Relaxed structures from a DFT study of MoF6 adsorbed on a free monolayer of MoS2, with one top S in 16 missing

They can include metastable forms and reference structures, such as a clean host or a free molecule. Learned potentials proposed many of the starting structures, and made any amorphous part.

A slab (F6Mo17S31), relaxed in r2SCAN+rVV10 with the first atom held:
54
Lattice="12.6927 0 0 -6.3464 10.9922 0 0 0 24" pbc="T T F"
S 1.587 0.916 5.052
S 11.073 0.918 5.049
S 7.894 6.423 5.05
S 6.332 9.179 5.004
S 4.747 0.936 5.102
S 7.912 0.936 5.102
S -0.015 3.68 5.076
S 3.167 3.676 5.091
S 6.33 3.677 5.102
S 9.493 3.676 5.09
S -1.604 6.431 5.076
S 1.574 6.432 5.078
S 4.767 6.423 5.051
S -3.196 9.201 5.052
S -0.016 9.189 5.091
S 3.163 9.201 5.051
Mo -0.017 1.818 6.606
Mo 3.152 1.839 6.646
Mo 9.509 1.84 6.645
Mo -1.607 4.595 6.633
Mo 1.575 4.595 6.634
Mo 4.75 4.607 6.646
Mo 7.911 4.607 6.645
Mo -3.217 7.361 6.605
Mo -0.016 7.351 6.634
Mo 3.186 7.362 6.608
Mo 6.332 7.398 6.566
Mo -4.821 10.068 6.571
Mo -1.614 10.095 6.645
Mo 1.582 10.094 6.646
Mo 4.789 10.069 6.566
Mo 6.33 1.85 6.662
S 1.524 0.865 8.162
S 4.732 0.927 8.21
S 7.928 0.928 8.209
S 11.135 0.863 8.161
S -0.017 3.659 8.173
S 3.152 3.684 8.198
S 6.331 3.695 8.21
S 9.508 3.684 8.197
S -1.623 6.441 8.172
S 1.591 6.442 8.174
S 4.785 6.505 8.161
S 7.878 6.505 8.162
S -3.271 9.171 8.162
S -0.016 9.173 8.198
S 3.243 9.176 8.161
F 6.177 9.094 9.706
F -4.498 10.224 10.989
F 12.129 0.016 11.391
F 7.527 7.789 11.469
Mo 6.633 9.388 11.473
F 5.066 8.554 11.942
F 6.993 9.622 13.252

A slab (F6Mo17S31), relaxed in r2SCAN+rVV10 with the first atom held:
54
Lattice="12.6927 0 0 -6.3464 10.9922 0 0 0 24" pbc="T T F"
S 1.587 0.916 5.052
S 11.073 0.917 5.05
S 7.894 6.423 5.05
S 6.332 9.178 5.004
S 4.747 0.935 5.102
S 7.912 0.935 5.102
S -0.016 3.68 5.076
S 3.167 3.676 5.091
S 6.33 3.676 5.102
S 9.494 3.675 5.091
S -1.604 6.431 5.077
S 1.573 6.432 5.078
S 4.766 6.423 5.051
S -3.196 9.201 5.053
S -0.016 9.189 5.092
S 3.163 9.2 5.052
Mo -0.017 1.818 6.606
Mo 3.152 1.839 6.645
Mo 9.509 1.839 6.646
Mo -1.607 4.595 6.633
Mo 1.575 4.595 6.634
Mo 4.75 4.607 6.646
Mo 7.911 4.607 6.645
Mo -3.217 7.361 6.606
Mo -0.016 7.351 6.634
Mo 3.186 7.362 6.608
Mo 6.332 7.397 6.567
Mo -4.821 10.068 6.571
Mo -1.614 10.094 6.646
Mo 1.581 10.094 6.646
Mo 4.79 10.069 6.567
Mo 6.33 1.849 6.662
S 1.524 0.866 8.162
S 4.732 0.927 8.211
S 7.928 0.927 8.21
S 11.136 0.862 8.162
S -0.017 3.659 8.173
S 3.152 3.684 8.198
S 6.331 3.694 8.209
S 9.508 3.684 8.197
S -1.623 6.441 8.173
S 1.591 6.441 8.174
S 4.785 6.505 8.161
S 7.878 6.503 8.161
S -3.272 9.171 8.163
S -0.017 9.172 8.199
S 3.243 9.176 8.161
F 6.182 9.088 9.708
F -4.535 10.291 10.99
F 7.701 7.792 11.348
Mo 6.682 9.309 11.473
F 5.704 10.857 11.514
F 5.211 8.316 11.942
F 7.082 9.482 13.251
